Relaxed surfaces of YIrZn (Cmcm)

Miller indices refer to the conventional cell with roughly a = 4.2 Å, b = 9.9 Å, c = 5.5 Å. A slab's termination, or an adsorbate's site, needn't be the most stable one. Unless it was free, the lattice is the bulk crystal's, which may come from another functional.

A (130) slab with Y2Zn4 beyond the crystal's formula (Ir8Y10Zn12), relaxed in r2SCAN:
30
Lattice="5.5378 0 0 0 7.924 0 0 0 26.8682" pbc="T T F"
Zn 1.384 4.389 7.639
Y 1.384 1.156 8.017
Zn 2.852 6.382 8.302
Zn 5.455 6.382 8.302
Y 4.153 3.421 8.666
Ir 4.153 0.616 8.935
Ir 1.384 7.478 10.251
Y 1.384 4.624 10.579
Zn 0.019 1.722 10.845
Zn 2.75 1.722 10.845
Y 4.153 6.732 11.198
Ir 4.153 3.862 11.401
Ir 1.384 2.808 12.821
Y 1.384 7.85 13.111
Zn 0 4.95 13.434
Zn 2.769 4.95 13.434
Y 4.153 2.051 13.757
Ir 4.153 7.093 14.048
Ir 1.384 6.039 15.467
Y 1.384 3.168 15.671
Zn 2.788 0.255 16.023
Zn 5.519 0.255 16.023
Y 4.153 5.277 16.289
Ir 4.153 2.423 16.617
Ir 1.384 1.361 17.933
Y 1.384 6.48 18.202
Zn 0.083 3.518 18.566
Zn 2.686 3.518 18.566
Y 4.153 0.821 18.851
Zn 4.153 5.512 19.229

A (130) slab with Y2Zn4 beyond the crystal's formula (Ir14Y16Zn18), relaxed in r2SCAN:
48
Lattice="7.924 0 0 0 11.0756 0 0 0 24.2907" pbc="T T F"
Zn 4.452 4.149 7.621
Ir 4.178 9.683 7.942
Y 1.193 4.159 8.03
Y 1.29 9.679 7.96
Zn 6.432 2.648 8.29
Zn 6.419 5.653 8.297
Zn 6.404 8.304 8.314
Zn 6.413 11.074 8.313
Y 3.474 1.257 8.621
Y 3.469 7.042 8.658
Ir 0.643 1.364 8.936
Ir 0.631 6.941 8.935
Ir 7.487 4.151 10.239
Ir 7.533 9.69 10.263
Y 4.607 4.154 10.537
Y 4.615 9.694 10.578
Zn 1.753 2.796 10.806
Zn 1.732 5.532 10.825
Zn 1.721 8.298 10.884
Zn 1.747 11.055 10.863
Y 6.748 1.386 11.191
Y 6.73 6.92 11.195
Ir 3.878 1.411 11.416
Ir 3.855 6.903 11.465
Ir 2.827 4.173 12.826
Ir 2.804 9.664 12.874
Y 7.876 4.156 13.095
Y 7.858 9.689 13.1
Zn 4.936 0.021 13.427
Zn 4.962 2.777 13.407
Zn 4.95 5.544 13.466
Zn 4.929 8.28 13.485
Y 2.068 1.382 13.713
Y 2.075 6.921 13.753
Ir 7.074 1.385 14.028
Ir 7.12 6.925 14.052
Ir 6.052 4.135 15.356
Ir 6.039 9.712 15.354
Y 3.213 4.033 15.632
Y 3.209 9.819 15.67
Zn 0.27 0.002 15.978
Zn 0.278 2.772 15.977
Zn 0.263 5.422 15.994
Zn 0.251 8.427 16.001
Ir 2.504 1.393 16.349
Y 5.392 1.397 16.331
Y 5.489 6.917 16.26
Zn 2.23 6.927 16.67

A (130) slab with Y2Zn2 beyond the crystal's formula (Ir18Y20Zn20), relaxed in r2SCAN:
58
Lattice="7.924 0 0 0 11.0756 0 0 0 26.8682" pbc="T T F"
Y 1.143 4.154 8.037
Y 1.303 9.691 7.961
Ir 4.182 9.691 7.97
Zn 6.409 0.018 8.303
Zn 6.408 8.288 8.304
Zn 6.379 2.651 8.37
Zn 6.377 5.657 8.371
Y 3.48 1.248 8.674
Y 3.477 7.06 8.668
Ir 0.653 1.367 8.903
Ir 0.649 6.94 8.906
Ir 7.459 4.155 10.196
Ir 7.535 9.69 10.243
Y 4.605 4.157 10.526
Y 4.628 9.687 10.597
Zn 1.738 2.789 10.804
Zn 1.731 5.518 10.804
Zn 1.724 0.006 10.874
Zn 1.718 8.299 10.874
Y 6.737 1.388 11.196
Y 6.73 6.918 11.205
Ir 3.858 1.404 11.466
Ir 3.851 6.903 11.462
Ir 2.804 4.155 12.799
Ir 2.791 9.688 12.839
Y 7.878 4.158 13.101
Y 7.858 9.686 13.091
Zn 4.95 0 13.434
Zn 4.973 2.801 13.407
Zn 4.95 5.538 13.434
Zn 4.928 8.275 13.461
Y 2.043 1.39 13.777
Y 2.023 6.917 13.767
Ir 7.11 1.387 14.029
Ir 7.097 6.92 14.069
Ir 6.05 4.173 15.407
Ir 6.043 9.672 15.402
Y 3.17 4.158 15.663
Y 3.164 9.688 15.672
Zn 0.259 2.776 15.995
Zn 0.253 11.069 15.994
Zn 0.246 5.558 16.064
Zn 0.239 8.287 16.064
Y 5.273 1.388 16.271
Y 5.296 6.919 16.342
Ir 2.366 1.386 16.625
Ir 2.442 6.921 16.673
Ir 1.328 4.135 17.962
Ir 1.324 9.709 17.965
Y 6.423 4.016 18.2
Y 6.421 9.828 18.195
Zn 3.524 5.419 18.497
Zn 3.522 8.425 18.498
Zn 3.493 2.787 18.564
Zn 3.492 11.058 18.565
Y 0.834 6.922 18.832
Y 0.674 1.384 18.907
Ir 5.719 1.385 18.899

A (130) slab with Zn4 beyond the crystal's formula (Ir16Y16Zn20), relaxed in r2SCAN:
52
Lattice="5.5378 0 0 0 15.848 0 0 0 28.1874" pbc="T T F"
Zn 2.893 1.221 7.852
Zn 5.414 1.221 7.852
Ir 1.384 1.039 9.739
Y 1.384 14.013 9.848
Y 1.384 6.055 9.933
Ir 1.384 8.878 9.853
Zn 2.792 11.106 10.245
Zn 5.514 11.106 10.245
Zn 2.801 3.189 10.257
Zn 5.506 3.189 10.257
Y 4.153 0.242 10.603
Y 4.153 8.197 10.559
Ir 4.153 5.302 10.936
Ir 4.153 13.233 10.882
Ir 1.384 12.261 12.131
Ir 1.384 4.332 12.202
Y 1.384 1.43 12.514
Y 1.384 9.319 12.47
Zn 0.001 6.458 12.801
Zn 2.768 6.458 12.801
Zn 2.77 14.373 12.772
Zn 5.537 14.373 12.772
Y 4.153 11.446 13.133
Y 4.153 3.516 13.176
Ir 4.153 0.653 13.442
Ir 4.153 8.582 13.417
Ir 1.384 15.44 14.745
Ir 1.384 7.511 14.771
Y 1.384 12.577 15.011
Y 1.384 4.647 15.055
Zn 0.001 1.72 15.415
Zn 2.768 1.72 15.415
Zn 2.77 9.635 15.387
Zn 5.537 9.635 15.387
Y 4.153 6.774 15.718
Y 4.153 14.663 15.673
Ir 4.153 11.761 15.986
Ir 4.153 3.832 16.057
Ir 1.384 2.86 17.305
Ir 1.384 10.791 17.251
Y 1.384 0.003 17.584
Y 1.384 7.896 17.629
Zn 0.023 4.988 17.943
Zn 2.745 4.988 17.943
Zn 0.032 12.904 17.93
Zn 2.737 12.904 17.93
Y 4.153 2.08 18.34
Ir 4.153 7.215 18.334
Y 4.153 10.038 18.255
Ir 4.153 15.054 18.448
Zn 0.124 14.872 20.335
Zn 2.645 14.872 20.335

A (130) slab with Y2Zn2 beyond the crystal's formula (Ir8Y10Zn10), relaxed in r2SCAN:
28
Lattice="5.5378 0 0 0 7.924 0 0 0 26.3034" pbc="T T F"
Y 1.384 5.844 7.753
Zn 2.863 3.159 8.092
Zn 5.444 3.159 8.092
Y 4.153 0.237 8.439
Ir 4.153 5.394 8.578
Ir 1.384 4.238 9.941
Y 1.384 1.398 10.292
Zn 0.022 6.424 10.547
Zn 2.747 6.424 10.547
Y 4.153 3.515 10.933
Ir 4.153 0.637 11.149
Ir 1.384 7.509 12.531
Y 1.384 4.649 12.834
Zn 0 1.732 13.152
Zn 2.769 1.732 13.152
Y 4.153 6.739 13.47
Ir 4.153 3.878 13.773
Ir 1.384 2.827 15.154
Y 1.384 7.873 15.37
Zn 2.791 4.964 15.757
Zn 5.516 4.964 15.757
Y 4.153 2.066 16.012
Ir 4.153 7.149 16.362
Ir 1.384 5.993 17.725
Y 1.384 3.227 17.864
Zn 0.094 0.305 18.211
Zn 2.675 0.305 18.211
Y 4.153 5.544 18.55

A (130) slab with Ir2Y4 beyond the crystal's formula (Ir16Y18Zn14), relaxed in r2SCAN:
48
Lattice="7.924 0 0 0 11.0756 0 0 0 24.2907" pbc="T T F"
Y 6.505 0.043 7.729
Ir 4.18 4.139 7.927
Ir 4.252 9.616 7.853
Y 1.353 4.169 7.959
Y 1.549 9.584 8.003
Zn 6.489 8.171 8.237
Zn 6.446 5.535 8.329
Zn 6.416 2.884 8.378
Y 3.439 1.436 8.641
Y 3.561 6.83 8.644
Ir 0.659 1.364 8.878
Ir 0.689 6.889 8.93
Ir 7.532 9.774 10.111
Ir 7.578 4.132 10.288
Y 4.652 9.694 10.509
Y 4.617 4.136 10.563
Zn 1.765 8.301 10.825
Zn 1.744 0.002 10.851
Zn 1.732 2.752 10.886
Zn 1.763 5.544 10.857
Y 6.744 1.381 11.199
Y 6.76 6.921 11.161
Ir 3.866 1.389 11.501
Ir 3.908 6.919 11.458
Ir 2.775 4.157 12.833
Ir 2.816 9.686 12.79
Y 7.846 4.155 13.129
Y 7.862 9.695 13.092
Zn 4.92 5.531 13.434
Zn 4.95 8.324 13.405
Zn 4.939 11.074 13.44
Zn 4.917 2.775 13.466
Y 2.065 6.939 13.727
Y 2.03 1.381 13.781
Ir 7.028 6.944 14.003
Ir 7.074 1.302 14.18
Ir 5.993 4.186 15.36
Ir 6.023 9.711 15.413
Y 3.121 4.246 15.647
Y 3.243 9.64 15.65
Zn 0.267 8.192 15.913
Zn 0.236 5.54 15.961
Zn 0.193 2.905 16.054
Y 5.133 1.492 16.288
Y 5.33 6.907 16.331
Ir 2.431 1.459 16.438
Ir 2.502 6.937 16.364
Y 0.178 11.033 16.562

A (130) slab with Ir2Y4 beyond the crystal's formula (Ir16Y18Zn14), relaxed in r2SCAN:
48
Lattice="5.5378 0 0 0 15.848 0 0 0 24.2907" pbc="T T F"
Y 5.502 14.407 7.695
Y 1.503 1.581 7.941
Ir 1.426 4.323 7.917
Ir 1.391 12.045 7.865
Y 1.348 9.254 8.003
Zn 2.811 6.468 8.346
Zn 5.523 6.46 8.355
Zn 2.749 14.356 8.358
Y 4.203 3.604 8.629
Y 4.145 11.334 8.665
Ir 4.234 0.738 8.826
Ir 4.158 8.546 8.969
Ir 1.291 15.491 10.105
Ir 1.398 7.556 10.305
Y 1.366 12.552 10.512
Y 1.408 4.651 10.565
Zn 2.778 1.746 10.816
Zn 5.53 1.777 10.822
Zn 2.778 9.664 10.881
Zn 5.534 9.664 10.886
Y 4.134 14.673 11.112
Y 4.175 6.764 11.259
Ir 4.155 3.886 11.487
Ir 4.142 11.806 11.475
Ir 1.383 2.796 12.804
Ir 1.396 10.725 12.816
Y 1.363 15.766 13.032
Y 1.404 7.858 13.178
Zn 0.004 12.866 13.404
Zn 2.76 12.866 13.41
Zn 0.008 4.905 13.468
Zn 2.759 4.936 13.475
Y 4.13 2.032 13.726
Y 4.172 9.978 13.779
Ir 4.14 14.974 13.986
Ir 4.247 7.04 14.186
Ir 1.38 13.984 15.322
Ir 1.303 5.944 15.465
Y 1.392 11.196 15.626
Y 1.335 3.078 15.662
Zn 0.014 0.222 15.935
Zn 2.727 0.214 15.945
Zn 2.789 8.174 15.933
Y 4.19 13.276 16.287
Ir 4.111 2.359 16.374
Y 4.035 5.101 16.35
Ir 4.146 10.485 16.426
Y 0.036 8.124 16.595

A (130) slab with Zn4 beyond the crystal's formula (Ir8Y8Zn12), relaxed in r2SCAN:
28
Lattice="5.5378 0 0 0 7.924 0 0 0 28.1874" pbc="T T F"
Zn 2.888 1.105 7.827
Zn 5.418 1.105 7.827
Ir 1.384 0.997 9.724
Y 1.384 6.051 9.859
Zn 2.798 3.155 10.237
Zn 5.509 3.155 10.237
Y 4.153 0.217 10.593
Ir 4.153 5.267 10.934
Ir 1.384 4.328 12.16
Y 1.384 1.427 12.501
Zn 0.004 6.448 12.782
Zn 2.765 6.448 12.782
Y 4.153 3.512 13.16
Ir 4.153 0.651 13.438
Ir 1.384 7.518 14.75
Y 1.384 4.657 15.028
Zn 2.773 1.721 15.405
Zn 5.534 1.721 15.405
Y 4.153 6.742 15.687
Ir 4.153 3.841 16.027
Ir 1.384 2.902 17.253
Y 1.384 0.028 17.595
Zn 0.029 5.014 17.95
Zn 2.74 5.014 17.95
Y 4.153 2.118 18.329
Ir 4.153 7.172 18.463
Zn 0.12 7.064 20.361
Zn 2.649 7.064 20.361
